Relaxed point defects in HfNb3C4 (Pm-3m)

Each is one defect in a periodic cell, named by the atoms that it adds and removes. Nearby atoms may have rearranged, and its site needn't be the most stable one. Unless it was free, the lattice is the bulk crystal's, which may come from another functional.

One interstitial Cl atom (C32ClHf8Nb24), relaxed in r2SCAN with the lattice free:
65
Lattice="9.1651 -0.0208 0 -0.0208 9.1651 0 0 0 9.0822" pbc="T T T"
C 4.604 2.246 0.018
Nb 6.909 2.242 0.005
Hf 0.036 4.529 0.033
Nb 2.303 6.822 0.005
C 2.299 9.127 0.018
Hf 4.581 9.129 0.007
Cl 2.417 2.149 2.284
Nb 8.904 2.057 2.284
Nb 4.888 2.219 2.284
C 6.892 2.226 2.284
C 0.671 3.895 2.283
C 4.595 4.511 2.284
Nb 6.779 4.704 2.284
Nb 2.488 4.827 2.283
C 8.893 4.817 2.284
C 2.319 6.838 2.283
C 6.865 6.845 2.283
Nb 4.702 6.889 2.283
Nb 9.006 6.931 2.284
Nb 2.326 8.843 2.283
Nb 6.821 9.008 2.283
C 0.034 9.135 2.283
C 4.597 9.113 2.283
C 4.604 2.246 4.549
Hf 0.036 4.529 4.534
C 2.299 9.127 4.549
C 0.028 2.23 4.571
Nb 6.909 2.242 4.562
C 2.335 4.538 4.571
Hf 4.602 4.526 4.569
C 6.889 4.548 4.573
C -0.004 6.841 4.573
Nb 2.303 6.822 4.562
C 4.6 6.837 4.579
Nb 6.884 6.826 4.64
Hf 0.018 9.129 4.569
Hf 4.581 9.129 4.56
C 6.873 9.11 4.579
Nb 2.309 2.256 4.831
Nb 6.894 0.034 6.825
Nb 4.655 2.238 6.825
C 6.895 2.24 6.825
Nb 9.139 2.228 6.825
C 2.313 2.253 6.825
C 4.612 4.543 6.825
Nb 6.894 4.452 6.825
C 0.012 4.554 6.825
Nb 2.317 4.592 6.825
Nb 0.093 6.837 6.825
C 2.304 6.836 6.825
Nb 4.511 6.836 6.825
C 6.888 6.822 6.825
C 0.002 9.119 6.825
Nb 2.307 9.076 6.825
C 4.592 9.118 6.825
Nb 2.309 2.256 8.818
Nb 6.884 6.826 9.009
C 0.028 2.23 9.078
C 2.335 4.538 9.078
Hf 4.602 4.526 9.08
C 6.889 4.548 9.076
C -0.004 6.841 9.076
C 4.599 6.837 9.07
Hf 0.018 9.129 9.08
C 6.873 9.11 9.07
